Relaxed structures from a DFT study of a vacancy of W beside O on Se's site in free-standing monolayer 2H-WSe2

They can include metastable forms and reference structures, such as a clean host or a free molecule. Learned potentials proposed many of the starting structures, and made any amorphous part.

A slab (OSe71W35, charge -2, net moment 4 μB), relaxed in r2SCAN+rVV10:
107
Lattice="19.7951 0 0 -9.8975 17.143 0 0 0 19" pbc="T T F"
Se 0 1.998 7.694
Se -1.667 4.814 7.896
Se 1.668 4.815 7.897
Se -3.304 7.637 7.947
Se 3.304 7.637 7.947
Se 0 7.664 7.922
Se -6.574 13.314 7.937
Se 6.573 13.312 7.934
Se -4.955 16.179 7.943
Se 4.954 16.179 7.941
Se 3.234 1.902 7.956
Se 6.571 1.903 7.979
Se 9.897 1.906 7.984
Se 13.222 1.903 7.976
Se 16.56 1.901 7.953
Se 4.945 4.754 7.959
Se 8.244 4.75 7.983
Se 11.55 4.751 7.983
Se 14.85 4.755 7.958
Se 6.597 7.609 7.972
Se 9.898 7.606 7.979
Se 13.198 7.61 7.972
Se -4.946 10.475 7.964
Se -1.651 10.497 7.954
Se 1.649 10.496 7.953
Se 4.945 10.474 7.963
Se 8.244 10.465 7.968
Se 11.551 10.465 7.969
Se -3.296 13.339 7.967
Se -0.001 13.347 7.964
Se 3.294 13.339 7.964
Se 9.898 13.33 7.962
Se -8.307 16.175 7.995
Se -1.654 16.199 7.975
Se 1.652 16.199 7.972
Se 8.305 16.172 7.989
W -1.496 2.905 9.515
W 1.493 2.907 9.517
W 9.897 0 9.641
W 8.232 2.847 9.645
W 11.563 2.847 9.644
W 4.896 2.856 9.622
W 14.898 2.855 9.619
W -3.296 5.732 9.605
W 3.297 5.732 9.606
W 6.585 5.705 9.637
W 9.897 5.704 9.645
W 13.21 5.705 9.636
W 0 5.752 9.563
W -4.943 8.571 9.628
W -1.648 8.587 9.608
W 1.647 8.587 9.608
W 4.942 8.571 9.628
W 8.243 8.564 9.637
W 11.552 8.564 9.637
W -6.59 11.426 9.629
W -3.297 11.432 9.627
W 0 11.44 9.623
W 3.296 11.432 9.625
W 6.589 11.426 9.627
W 9.897 11.418 9.625
W -8.201 14.248 9.608
W 8.2 14.248 9.605
W -4.955 14.284 9.625
W -1.649 14.291 9.633
W 1.648 14.291 9.631
W 4.954 14.282 9.621
W -6.606 17.107 9.605
W -3.32 17.134 9.633
W 3.318 17.135 9.63
W 6.609 17.107 9.601
O -0.002 2.183 10.538
Se 3.13 1.904 11.218
Se 16.663 1.903 11.216
Se -1.611 4.762 11.241
Se 1.611 4.764 11.242
Se -8.354 16.223 11.182
Se 8.351 16.222 11.18
Se 6.546 1.901 11.293
Se 9.898 1.902 11.305
Se 13.249 1.9 11.291
Se 4.914 4.751 11.287
Se 8.236 4.753 11.304
Se 11.56 4.753 11.303
Se 14.882 4.75 11.285
Se -3.283 7.62 11.281
Se 0 7.623 11.261
Se 3.283 7.621 11.282
Se 6.587 7.613 11.297
Se 9.897 7.614 11.301
Se 13.208 7.612 11.297
Se -4.943 10.475 11.293
Se -1.646 10.48 11.285
Se 1.646 10.48 11.285
Se 4.943 10.475 11.291
Se 8.245 10.477 11.293
Se 11.549 10.476 11.293
Se -6.588 13.331 11.306
Se -3.302 13.337 11.291
Se 0 13.338 11.295
Se 3.302 13.337 11.289
Se 6.587 13.331 11.303
Se 9.896 13.35 11.259
Se -4.981 16.186 11.298
Se -1.661 16.194 11.299
Se 1.662 16.194 11.297
Se 4.98 16.186 11.292

A slab (OSe71W35, charge -2), relaxed in HSE06:
107
Lattice="19.7233 0 0 -9.8616 17.0809 0 0 0 19" pbc="T T F"
Se 0 2.176 7.607
Se -1.681 4.837 7.89
Se 1.677 4.849 7.88
Se -0.002 7.663 7.925
Se -8.191 16.092 7.945
Se 3.208 1.868 7.963
Se 6.555 1.893 7.985
Se 9.865 1.898 8.007
Se 13.173 1.891 8.001
Se 16.508 1.857 7.989
Se 4.932 4.733 7.966
Se 8.218 4.736 8.001
Se 11.507 4.735 8.005
Se 14.79 4.726 7.98
Se -3.304 7.623 7.963
Se 3.302 7.628 7.959
Se 6.578 7.589 7.996
Se 9.861 7.582 8.006
Se 13.145 7.585 7.999
Se -4.934 10.443 7.988
Se 8.216 10.432 8.012
Se 11.502 10.431 8.009
Se -1.647 10.467 7.975
Se 1.65 10.47 7.976
Se 4.935 10.45 7.991
Se -6.578 13.271 8
Se -3.284 13.285 7.989
Se 0.004 13.299 7.99
Se 3.294 13.293 8.002
Se 6.589 13.292 8.032
Se 9.845 13.274 7.997
Se -4.897 16.11 7.962
Se -1.635 16.133 7.996
Se 1.647 16.134 8.003
Se 4.927 16.119 8.001
Se 8.336 16.185 8.167
W -1.496 2.935 9.493
W 1.482 2.943 9.476
W 0 5.751 9.549
W 6.575 -0.001 9.646
W 4.878 2.833 9.619
W 14.843 2.833 9.642
W -3.293 5.72 9.613
W 3.291 5.72 9.604
W 6.559 5.682 9.647
W -4.927 8.546 9.649
W 4.926 8.547 9.646
W -1.644 8.56 9.619
W 1.643 8.561 9.617
W -3.288 11.389 9.649
W 0 11.398 9.643
W -4.917 14.236 9.646
W 11.471 14.205 9.647
W -6.597 16.971 9.604
W 9.863 -0.002 9.662
W 13.149 0 9.664
W 8.199 2.838 9.657
W 11.522 2.839 9.664
W 9.861 5.684 9.664
W 13.162 5.683 9.654
W 8.216 8.529 9.665
W 11.506 8.528 9.665
W -6.562 11.373 9.66
W 3.288 11.391 9.654
W 6.561 11.373 9.668
W 9.86 11.382 9.672
W -1.642 14.233 9.654
W 1.643 14.233 9.661
W 4.918 14.237 9.677
W 8.252 14.211 9.706
W 6.601 16.985 9.671
O -0.001 2.228 10.488
Se 3.084 1.888 11.178
Se 16.635 1.904 11.218
Se -1.601 4.763 11.224
Se 1.604 4.76 11.219
Se -8.296 16.178 11.179
Se 6.515 1.899 11.299
Se 9.858 1.899 11.317
Se 13.199 1.901 11.316
Se 4.889 4.721 11.283
Se 8.201 4.735 11.314
Se 11.517 4.737 11.319
Se 14.831 4.73 11.296
Se -3.272 7.596 11.292
Se 0 7.597 11.262
Se 3.271 7.592 11.287
Se 6.559 7.577 11.312
Se 9.861 7.58 11.325
Se 13.162 7.581 11.315
Se -4.922 10.436 11.319
Se -1.64 10.439 11.299
Se 1.638 10.437 11.3
Se 4.92 10.431 11.322
Se 8.212 10.427 11.327
Se 11.513 10.429 11.323
Se -6.577 13.288 11.302
Se -3.289 13.285 11.313
Se -0.003 13.285 11.316
Se 3.28 13.28 11.327
Se 6.568 13.27 11.333
Se -4.938 16.133 11.306
Se -1.651 16.133 11.314
Se 1.643 16.133 11.323
Se 4.918 16.13 11.34
Se 9.877 13.271 11.354
Se 8.167 16.098 11.393

A slab (OSe71W35, charge -2, net moment 2 μB), relaxed in HSE06:
107
Lattice="19.7233 0 0 -9.8616 17.0809 0 0 0 19" pbc="T T F"
Se -0.012 2.159 7.641
Se -1.681 4.854 7.902
Se 1.674 4.854 7.901
Se -0.001 7.669 7.95
Se 3.184 1.857 8.009
Se 6.538 1.891 8.015
Se 9.856 1.897 8.024
Se 13.17 1.897 8.013
Se 16.491 1.878 7.976
Se 4.923 4.729 7.991
Se 8.211 4.729 8.024
Se 11.504 4.732 8.023
Se 14.79 4.741 7.991
Se -3.301 7.631 7.984
Se 3.299 7.63 7.984
Se 6.572 7.58 8.016
Se 9.86 7.573 8.023
Se 13.148 7.582 8.018
Se -4.932 10.443 8.009
Se 4.937 10.447 8.006
Se 8.215 10.416 8.022
Se 11.51 10.416 8.025
Se -1.646 10.474 7.998
Se 1.649 10.475 7.996
Se 9.865 13.235 7.989
Se -6.572 13.266 8.016
Se -3.287 13.289 8.015
Se 0.002 13.306 8.009
Se 3.293 13.295 8.011
Se 6.586 13.279 8.01
Se -4.927 16.107 7.991
Se -1.647 16.138 8.021
Se 1.649 16.14 8.017
Se 4.936 16.118 7.985
Se -8.292 16.104 8.083
Se 8.312 16.132 8.073
W -1.523 2.949 9.501
W 1.448 2.96 9.514
W 4.866 2.838 9.649
W 14.844 2.845 9.645
W -3.293 5.73 9.632
W 3.291 5.724 9.63
W 0 5.761 9.575
W -1.643 8.568 9.642
W 1.642 8.57 9.641
W 6.602 17.027 9.632
W 9.863 0.002 9.68
W 8.194 2.832 9.68
W 11.517 2.836 9.679
W 6.553 5.677 9.67
W 9.858 5.678 9.684
W 13.16 5.68 9.672
W -4.927 8.549 9.67
W 8.213 8.519 9.681
W 11.505 8.519 9.683
W 4.928 8.55 9.666
W -6.563 11.371 9.68
W -3.288 11.392 9.672
W 0.003 11.408 9.664
W 3.293 11.396 9.668
W 6.569 11.38 9.675
W 9.862 11.364 9.68
W -4.925 14.234 9.676
W -1.643 14.237 9.677
W 1.648 14.241 9.674
W 4.939 14.242 9.667
W 8.262 14.174 9.666
W 11.474 14.161 9.672
W -6.599 16.974 9.651
W -3.308 17.076 9.674
W 3.31 17.078 9.668
O 0.002 2.2 10.478
Se 3.073 1.888 11.214
Se 16.615 1.898 11.223
Se -8.297 16.128 11.249
Se 8.331 16.162 11.214
Se 6.507 1.898 11.324
Se 9.857 1.897 11.338
Se 13.205 1.9 11.32
Se 4.883 4.725 11.312
Se 8.198 4.73 11.335
Se 11.516 4.732 11.337
Se 14.832 4.731 11.311
Se -1.608 4.766 11.252
Se 1.601 4.774 11.257
Se -3.272 7.6 11.314
Se -0.001 7.606 11.286
Se 3.272 7.601 11.309
Se 6.556 7.575 11.331
Se 9.858 7.574 11.344
Se 13.162 7.576 11.333
Se -4.922 10.435 11.341
Se -1.637 10.446 11.321
Se 1.644 10.448 11.32
Se 4.928 10.44 11.335
Se 8.21 10.419 11.337
Se 11.511 10.418 11.339
Se -6.575 13.274 11.338
Se -3.287 13.285 11.337
Se 0.005 13.294 11.335
Se 3.298 13.293 11.33
Se 6.586 13.288 11.33
Se -4.946 16.123 11.345
Se -1.653 16.138 11.334
Se 1.66 16.14 11.333
Se 4.968 16.137 11.328
Se 9.86 13.246 11.359

A slab (OSe71W35, charge -2, net moment 4 μB), relaxed in HSE06:
107
Lattice="19.7233 0 0 -9.8616 17.0809 0 0 0 19" pbc="T T F"
Se 0 2.017 7.694
Se -1.663 4.803 7.898
Se 1.663 4.803 7.898
Se 0 7.64 7.925
Se -6.548 13.262 7.941
Se 6.548 13.262 7.942
Se -4.937 16.118 7.948
Se 4.937 16.118 7.949
Se 3.22 1.893 7.961
Se 6.549 1.895 7.982
Se 9.861 1.899 7.99
Se 13.174 1.895 7.982
Se 16.502 1.893 7.96
Se 4.929 4.737 7.963
Se 8.215 4.733 7.988
Se 11.508 4.733 7.988
Se 14.795 4.737 7.963
Se -3.294 7.611 7.951
Se 3.293 7.611 7.951
Se 6.574 7.581 7.978
Se 9.861 7.578 7.986
Se 13.149 7.581 7.978
Se -4.928 10.436 7.97
Se 4.928 10.436 7.97
Se 8.214 10.425 7.976
Se 11.509 10.425 7.976
Se -1.645 10.46 7.958
Se 1.644 10.46 7.958
Se -3.283 13.29 7.971
Se 0 13.299 7.969
Se 3.283 13.29 7.971
Se 9.861 13.278 7.973
Se -8.283 16.112 8.007
Se -1.647 16.139 7.979
Se 1.647 16.139 7.979
Se 8.282 16.111 8.005
W -1.493 2.904 9.515
W 1.492 2.905 9.516
W 9.861 0 9.643
W 4.881 2.846 9.621
W 8.202 2.836 9.646
W 11.52 2.836 9.646
W 14.842 2.845 9.621
W -3.286 5.713 9.605
W 0 5.736 9.562
W 3.286 5.713 9.605
W 6.562 5.684 9.638
W 9.862 5.682 9.647
W 13.161 5.683 9.638
W -4.925 8.54 9.63
W 4.925 8.54 9.63
W 8.213 8.531 9.64
W 11.51 8.531 9.64
W -1.642 8.557 9.609
W 1.642 8.557 9.609
W -6.565 11.382 9.631
W -3.285 11.39 9.628
W 0 11.398 9.624
W 3.284 11.39 9.628
W 6.565 11.382 9.631
W 9.861 11.372 9.63
W -8.167 14.189 9.612
W -4.935 14.229 9.626
W -1.642 14.239 9.634
W 1.642 14.238 9.634
W 4.934 14.228 9.626
W 8.166 14.19 9.612
W -6.58 17.042 9.606
W 6.582 17.042 9.606
W -3.307 17.071 9.634
W 3.306 17.072 9.633
O 0 2.188 10.53
Se 3.12 1.899 11.212
Se 16.603 1.898 11.212
Se -1.605 4.751 11.237
Se 1.606 4.752 11.238
Se -8.32 16.154 11.183
Se 8.318 16.154 11.185
Se 6.522 1.893 11.289
Se 9.861 1.895 11.303
Se 13.201 1.893 11.289
Se 4.896 4.734 11.283
Se 8.205 4.735 11.302
Se 11.518 4.735 11.302
Se 14.828 4.733 11.283
Se -3.271 7.593 11.279
Se 0 7.597 11.258
Se 3.271 7.593 11.279
Se 6.563 7.583 11.296
Se 9.862 7.584 11.301
Se 13.161 7.583 11.296
Se -4.924 10.435 11.291
Se -1.64 10.441 11.283
Se 1.64 10.441 11.283
Se 4.924 10.435 11.291
Se 8.215 10.436 11.293
Se 11.508 10.436 11.293
Se -6.56 13.278 11.306
Se -3.289 13.288 11.289
Se 0 13.289 11.293
Se 3.289 13.288 11.289
Se 6.56 13.278 11.306
Se 9.861 13.298 11.258
Se -4.961 16.125 11.295
Se -1.656 16.135 11.296
Se 1.655 16.135 11.296
Se 4.961 16.125 11.294

A slab (OSe71W35, charge -2), relaxed in HSE06:
107
Lattice="19.7233 0 0 -9.8616 17.0809 0 0 0 19" pbc="T T F"
Se 0 2.178 7.628
Se -1.68 4.842 7.908
Se 1.679 4.845 7.908
Se -0.001 7.662 7.949
Se 3.211 1.861 8.002
Se 6.552 1.893 8.017
Se 9.86 1.898 8.031
Se 13.167 1.893 8.014
Se 16.506 1.866 7.994
Se 4.932 4.73 7.997
Se 8.216 4.736 8.027
Se 11.504 4.736 8.027
Se 14.788 4.731 7.996
Se -3.304 7.625 7.984
Se 3.302 7.625 7.985
Se 6.577 7.587 8.021
Se 9.861 7.583 8.029
Se 13.144 7.587 8.021
Se -4.935 10.446 8.012
Se 4.933 10.445 8.012
Se 8.217 10.431 8.032
Se 11.504 10.432 8.033
Se -1.649 10.468 7.999
Se 1.647 10.468 7.999
Se -6.582 13.282 8.04
Se -3.288 13.288 8.018
Se -0.001 13.298 8.013
Se 3.286 13.288 8.016
Se 6.58 13.279 8.034
Se 9.863 13.274 8.019
Se -4.907 16.113 8.004
Se -1.641 16.133 8.023
Se 1.638 16.133 8.021
Se 4.905 16.114 7.999
Se -8.257 16.142 8.083
Se 8.244 16.132 8.053
W -1.494 2.935 9.505
W 1.484 2.941 9.507
W -3.293 5.72 9.632
W 3.292 5.72 9.633
W 0 5.751 9.572
W -1.644 8.56 9.642
W 1.642 8.56 9.642
W 6.577 -0.001 9.679
W 13.146 0 9.676
W 4.879 2.834 9.655
W 8.199 2.839 9.684
W 11.521 2.839 9.684
W 14.841 2.834 9.652
W 6.559 5.683 9.675
W 9.861 5.685 9.688
W 13.161 5.683 9.674
W -4.928 8.546 9.671
W 4.926 8.547 9.671
W 8.216 8.529 9.688
W 11.505 8.529 9.688
W -6.561 11.373 9.686
W -3.288 11.389 9.675
W -0.001 11.398 9.666
W 3.286 11.39 9.674
W 6.56 11.373 9.685
W 9.86 11.383 9.693
W -4.915 14.237 9.685
W -1.643 14.232 9.681
W 1.642 14.233 9.679
W 4.916 14.237 9.68
W 8.248 14.212 9.691
W 11.473 14.208 9.701
W -6.592 16.974 9.662
W 6.595 16.98 9.652
W 0 17.079 9.685
O 0 2.225 10.508
Se 3.085 1.895 11.22
Se 16.632 1.895 11.218
Se -1.604 4.758 11.243
Se 1.602 4.761 11.246
Se 6.519 1.9 11.332
Se 9.861 1.899 11.341
Se 13.201 1.899 11.33
Se 4.89 4.726 11.314
Se 8.203 4.737 11.341
Se 11.519 4.737 11.341
Se 14.831 4.725 11.312
Se -3.273 7.593 11.313
Se -0.001 7.596 11.286
Se 3.271 7.594 11.313
Se 6.559 7.58 11.337
Se 9.861 7.581 11.349
Se 13.162 7.58 11.337
Se -4.922 10.433 11.344
Se -1.64 10.437 11.323
Se 1.638 10.438 11.323
Se 4.92 10.435 11.343
Se 8.21 10.429 11.347
Se 11.51 10.43 11.347
Se -6.571 13.277 11.341
Se -3.284 13.281 11.344
Se 0 13.284 11.339
Se 3.285 13.283 11.341
Se 6.572 13.281 11.336
Se -8.21 16.131 11.325
Se -4.921 16.13 11.348
Se -1.646 16.132 11.342
Se 1.647 16.133 11.341
Se 4.927 16.133 11.341
Se 8.237 16.147 11.288
Se 9.858 13.273 11.372

A slab (OSe71W35, charge -1, net moment 1 μB), relaxed in HSE06:
107
Lattice="19.7233 0 0 -9.8616 17.0809 0 0 0 19" pbc="T T F"
Se -0.001 2.198 7.624
Se -1.68 4.863 7.903
Se 1.678 4.862 7.903
Se 0 7.676 7.949
Se 3.201 1.87 7.992
Se 6.545 1.891 8.018
Se 9.861 1.896 8.031
Se 13.178 1.891 8.018
Se 16.522 1.869 7.993
Se 4.929 4.73 7.995
Se 8.215 4.728 8.026
Se 11.508 4.728 8.026
Se 14.794 4.73 7.995
Se -3.304 7.633 7.985
Se 3.303 7.633 7.985
Se 6.575 7.579 8.019
Se 9.861 7.57 8.026
Se 13.148 7.579 8.019
Se -4.938 10.447 8.012
Se 4.937 10.447 8.013
Se 8.215 10.413 8.028
Se 11.508 10.413 8.028
Se -1.65 10.478 8
Se 1.65 10.478 8.001
Se 9.861 13.231 7.999
Se -6.587 13.277 8.025
Se -3.295 13.296 8.02
Se 0 13.309 8.016
Se 3.294 13.296 8.02
Se 6.586 13.277 8.026
Se -4.94 16.115 8
Se -1.652 16.141 8.028
Se 1.651 16.141 8.028
Se 4.94 16.115 8
Se -8.335 16.136 8.106
Se 8.333 16.135 8.105
W -1.486 2.959 9.503
W 1.486 2.958 9.502
W -3.292 5.726 9.632
W 3.291 5.726 9.632
W -0.001 5.763 9.572
W -1.645 8.57 9.643
W 1.644 8.57 9.643
W 6.547 0.001 9.68
W 9.861 0.002 9.688
W 13.175 0.001 9.68
W 4.868 2.833 9.652
W 8.197 2.833 9.685
W 11.526 2.833 9.685
W 14.854 2.833 9.653
W 6.558 5.677 9.674
W 9.861 5.675 9.688
W 13.165 5.677 9.674
W -4.93 8.548 9.671
W 4.93 8.547 9.671
W 8.215 8.516 9.686
W 11.507 8.516 9.686
W -3.294 11.396 9.675
W 0 11.408 9.668
W 3.293 11.396 9.676
W 6.57 11.374 9.685
W 9.861 11.359 9.688
W 13.153 11.374 9.684
W -4.937 14.239 9.682
W -1.649 14.24 9.683
W 1.648 14.24 9.683
W 4.936 14.24 9.682
W 8.268 14.17 9.687
W 11.455 14.17 9.687
W -6.624 16.994 9.653
W 6.623 16.993 9.654
O 0 2.236 10.505
Se 3.074 1.902 11.221
Se 16.649 1.902 11.221
Se -1.602 4.773 11.246
Se 1.601 4.773 11.246
Se 6.51 1.9 11.331
Se 9.861 1.898 11.344
Se 13.212 1.9 11.331
Se 4.886 4.725 11.313
Se 8.201 4.731 11.341
Se 11.521 4.731 11.341
Se 14.837 4.725 11.313
Se -3.273 7.6 11.314
Se 0 7.608 11.287
Se 3.272 7.6 11.314
Se 6.558 7.573 11.338
Se 9.861 7.57 11.349
Se 13.164 7.573 11.337
Se -4.927 10.436 11.342
Se -1.642 10.447 11.325
Se 1.641 10.447 11.325
Se 4.926 10.436 11.343
Se 8.21 10.412 11.346
Se 11.513 10.412 11.345
Se -6.583 13.277 11.344
Se -3.295 13.289 11.342
Se 0 13.294 11.341
Se 3.294 13.289 11.342
Se 6.582 13.278 11.344
Se -8.32 16.138 11.264
Se -4.964 16.133 11.345
Se -1.659 16.14 11.341
Se 1.658 16.14 11.341
Se 4.963 16.133 11.346
Se 8.32 16.139 11.263
Se 9.861 13.232 11.376

A slab (OSe71W35, charge +1, net moment 1 μB), relaxed in rev-vdW-DF2:
107
Lattice="19.8263 0 0 -9.9132 17.1701 0 0 0 19" pbc="T T F"
Se -0.003 1.994 7.698
Se 3.246 1.913 7.912
Se 6.591 1.915 7.93
Se 9.915 1.915 7.941
Se 13.24 1.912 7.939
Se 16.587 1.899 7.945
Se -1.675 4.828 7.866
Se 1.673 4.834 7.86
Se 4.959 4.766 7.916
Se 8.26 4.762 7.939
Se 11.566 4.76 7.941
Se 14.868 4.76 7.921
Se -3.313 7.649 7.905
Se 6.609 7.621 7.929
Se 9.911 7.615 7.935
Se 13.216 7.617 7.925
Se 0.001 7.676 7.882
Se 3.314 7.653 7.907
Se -4.954 10.486 7.914
Se -1.652 10.512 7.908
Se 1.656 10.514 7.913
Se 4.956 10.491 7.927
Se 8.254 10.474 7.925
Se 11.565 10.471 7.917
Se -6.58 13.322 7.88
Se 6.579 13.325 7.907
Se 9.91 13.341 7.893
Se -3.297 13.359 7.913
Se 0.004 13.37 7.922
Se 3.304 13.363 7.927
Se -8.25 16.18 7.893
Se -4.941 16.211 7.894
Se -1.648 16.228 7.926
Se 1.655 16.228 7.933
Se 4.964 16.214 7.925
Se 8.332 16.206 8.004
W -1.5 2.924 9.521
W 1.499 2.921 9.504
W 0 5.762 9.547
W 6.597 0.005 9.602
W 9.913 0.007 9.617
W 13.228 0.006 9.614
W 4.908 2.858 9.598
W 8.247 2.856 9.62
W 11.579 2.856 9.624
W 14.916 2.86 9.612
W -3.311 5.739 9.585
W 3.309 5.739 9.582
W 6.599 5.715 9.614
W 9.913 5.713 9.622
W 13.226 5.716 9.614
W -1.652 8.6 9.584
W 1.652 8.601 9.586
W 4.957 8.583 9.608
W 8.256 8.575 9.614
W 11.57 8.574 9.609
W 14.868 8.583 9.601
W 6.612 11.439 9.61
W 9.913 11.441 9.594
W 13.215 11.438 9.592
W -3.304 11.451 9.595
W 0 11.458 9.598
W 3.304 11.452 9.606
W -8.228 14.27 9.56
W -4.965 14.308 9.583
W -1.654 14.317 9.603
W 1.654 14.317 9.611
W 4.964 14.309 9.61
W 8.232 14.274 9.575
W -6.627 17.132 9.562
W 6.627 17.132 9.624
O -0.001 2.221 10.561
Se -8.387 16.253 11.113
Se 3.146 1.904 11.212
Se 16.671 1.922 11.244
Se -1.619 4.79 11.246
Se 1.62 4.781 11.24
Se 9.919 13.368 11.249
Se 8.311 16.24 11.226
Se 6.563 1.908 11.287
Se 9.911 1.91 11.302
Se 13.256 1.911 11.298
Se 4.926 4.76 11.282
Se 8.251 4.763 11.301
Se 11.574 4.765 11.302
Se 14.897 4.767 11.288
Se -3.294 7.638 11.275
Se -0.001 7.64 11.259
Se 3.292 7.634 11.277
Se 6.601 7.622 11.297
Se 9.915 7.625 11.297
Se 13.225 7.626 11.293
Se -4.956 10.494 11.278
Se -1.653 10.499 11.276
Se 1.648 10.497 11.281
Se 4.953 10.491 11.29
Se 8.267 10.487 11.29
Se 11.566 10.489 11.281
Se -6.601 13.35 11.275
Se -3.313 13.36 11.276
Se -0.004 13.36 11.287
Se 3.306 13.358 11.291
Se 6.606 13.352 11.298
Se -4.982 16.213 11.269
Se -1.664 16.221 11.289
Se 1.655 16.222 11.296
Se 4.959 16.211 11.301

A slab (OSe71W35, net moment 2 μB), relaxed in rev-vdW-DF2:
107
Lattice="19.8263 0 0 -9.9132 17.1701 0 0 0 19" pbc="T T F"
Se 0 2.097 7.657
Se -1.682 4.856 7.884
Se 1.681 4.856 7.883
Se -3.317 7.661 7.945
Se 0 7.694 7.915
Se 3.317 7.661 7.945
Se 3.235 1.894 7.956
Se 6.585 1.907 7.976
Se 9.913 1.91 7.986
Se 13.242 1.907 7.977
Se 16.592 1.894 7.957
Se 4.957 4.76 7.956
Se 8.259 4.757 7.983
Se 11.567 4.757 7.984
Se 14.869 4.759 7.957
Se 6.61 7.62 7.974
Se 9.913 7.613 7.982
Se 13.216 7.619 7.974
Se -4.959 10.495 7.967
Se -1.656 10.522 7.956
Se 1.656 10.522 7.956
Se 4.96 10.496 7.967
Se 8.258 10.471 7.976
Se 11.568 10.471 7.976
Se -6.603 13.337 7.96
Se 6.603 13.338 7.961
Se 9.913 13.319 7.953
Se -3.307 13.364 7.971
Se 0 13.374 7.969
Se 3.308 13.364 7.971
Se -8.34 16.209 8.023
Se -4.963 16.208 7.958
Se -1.656 16.226 7.978
Se 1.657 16.226 7.979
Se 4.964 16.208 7.96
Se 8.342 16.21 8.027
W -1.498 2.938 9.514
W 1.498 2.938 9.514
W 4.901 2.853 9.638
W 14.926 2.853 9.639
W -3.31 5.747 9.618
W 3.31 5.748 9.617
W 0 5.774 9.568
W -4.956 8.587 9.648
W -1.653 8.606 9.624
W 1.653 8.606 9.624
W 4.956 8.587 9.648
W -3.308 11.454 9.648
W 0 11.462 9.643
W 3.308 11.454 9.648
W -4.966 14.31 9.649
W 8.27 14.26 9.643
W 11.556 14.26 9.641
W -6.651 17.115 9.631
W 6.652 17.115 9.633
W 6.59 0.003 9.654
W 9.913 0.004 9.662
W 13.236 0.003 9.654
W 8.244 2.852 9.663
W 11.582 2.852 9.664
W 6.596 5.711 9.654
W 9.913 5.709 9.665
W 13.23 5.711 9.654
W 8.258 8.568 9.66
W 11.569 8.568 9.66
W 6.608 11.436 9.654
W 9.913 11.427 9.654
W 13.219 11.436 9.654
W -1.656 14.316 9.654
W 1.656 14.316 9.655
W 4.966 14.31 9.65
O 0 2.218 10.544
Se 3.123 1.913 11.245
Se 16.704 1.913 11.246
Se -8.359 16.239 11.239
Se 8.357 16.238 11.244
Se 6.555 1.91 11.331
Se 9.913 1.909 11.343
Se 13.271 1.91 11.331
Se -1.615 4.786 11.262
Se 1.615 4.786 11.261
Se 4.92 4.757 11.318
Se 8.248 4.76 11.341
Se 11.578 4.76 11.341
Se 14.906 4.757 11.319
Se -3.29 7.637 11.315
Se 0 7.641 11.292
Se 3.291 7.637 11.315
Se 6.597 7.618 11.336
Se 9.913 7.617 11.343
Se 13.23 7.618 11.336
Se -4.953 10.491 11.334
Se -1.65 10.499 11.321
Se 1.65 10.499 11.321
Se 4.953 10.491 11.334
Se 8.257 10.477 11.337
Se 11.569 10.477 11.337
Se -6.609 13.349 11.338
Se 6.609 13.348 11.339
Se 9.914 13.332 11.336
Se -3.311 13.36 11.332
Se 0 13.362 11.333
Se 3.311 13.36 11.332
Se -4.985 16.218 11.331
Se -1.664 16.223 11.337
Se 1.664 16.223 11.337
Se 4.984 16.218 11.332

A slab (OSe71W35, charge -1, net moment 1 μB), relaxed in rev-vdW-DF2:
107
Lattice="19.8263 0 0 -9.9132 17.1701 0 0 0 19" pbc="T T F"
Se -0.002 2.183 7.603
Se -1.687 4.875 7.886
Se 1.686 4.874 7.886
Se 0 7.708 7.928
Se 3.229 1.885 7.964
Se 6.582 1.902 7.996
Se 9.913 1.906 8.009
Se 13.245 1.902 7.997
Se 16.6 1.882 7.97
Se 4.956 4.756 7.974
Se 8.258 4.755 8.005
Se 11.568 4.754 8.005
Se 14.871 4.755 7.975
Se 6.609 7.621 7.998
Se 9.913 7.612 8.004
Se 13.217 7.62 7.997
Se -3.319 7.67 7.963
Se 3.319 7.67 7.963
Se -4.963 10.502 7.99
Se -1.658 10.53 7.979
Se 1.658 10.53 7.979
Se 4.963 10.503 7.992
Se 8.258 10.471 8.007
Se 11.567 10.47 8.005
Se 9.913 13.304 7.976
Se -6.623 13.35 8.002
Se -3.312 13.365 7.997
Se 0 13.377 7.994
Se 3.313 13.366 7.999
Se 6.623 13.351 8.006
Se -4.968 16.203 7.981
Se -1.659 16.225 8.005
Se 1.66 16.225 8.006
Se 4.97 16.203 7.984
Se -8.382 16.231 8.085
Se 8.388 16.23 8.095
W 1.498 2.95 9.5
W -1.495 2.953 9.502
W -3.31 5.755 9.632
W -0.001 5.784 9.57
W 3.309 5.755 9.631
W -1.653 8.611 9.641
W 1.653 8.611 9.642
W -6.664 17.096 9.646
W 6.584 0.001 9.677
W 9.913 0.001 9.686
W 13.242 0.001 9.678
W 4.896 2.848 9.651
W 8.241 2.849 9.684
W 11.585 2.849 9.684
W 14.929 2.848 9.653
W 6.593 5.709 9.672
W 9.913 5.707 9.686
W 13.233 5.708 9.673
W -4.954 8.592 9.669
W 4.954 8.592 9.67
W 8.258 8.564 9.684
W 11.568 8.563 9.683
W 6.605 11.436 9.683
W 9.914 11.422 9.686
W 13.222 11.436 9.681
W -3.31 11.455 9.672
W 0 11.466 9.666
W 3.31 11.455 9.674
W 8.314 14.25 9.687
W -4.964 14.314 9.678
W -1.657 14.314 9.68
W 1.657 14.314 9.68
W 4.963 14.315 9.682
W 11.515 14.25 9.686
W 6.663 17.094 9.656
O 0 2.219 10.515
Se 3.098 1.912 11.242
Se 16.728 1.914 11.246
Se 6.547 1.91 11.349
Se -1.612 4.787 11.262
Se 1.612 4.786 11.26
Se 4.914 4.751 11.331
Se 14.912 4.752 11.333
Se -3.289 7.639 11.333
Se 0 7.641 11.305
Se 3.289 7.638 11.333
Se -1.65 10.5 11.342
Se 1.649 10.5 11.342
Se -8.371 16.231 11.273
Se 8.362 16.233 11.285
Se 9.913 1.908 11.362
Se 13.278 1.91 11.35
Se 8.245 4.757 11.359
Se 11.581 4.757 11.359
Se 6.593 7.614 11.355
Se 9.913 7.612 11.366
Se 13.233 7.615 11.355
Se -4.952 10.491 11.359
Se 4.952 10.491 11.361
Se 8.254 10.47 11.364
Se 11.573 10.47 11.362
Se -6.617 13.349 11.361
Se 9.914 13.303 11.397
Se -3.313 13.359 11.358
Se -0.001 13.363 11.358
Se 3.311 13.359 11.36
Se 6.618 13.351 11.363
Se -4.995 16.222 11.357
Se -1.667 16.223 11.358
Se 1.666 16.223 11.359
Se 4.99 16.221 11.362
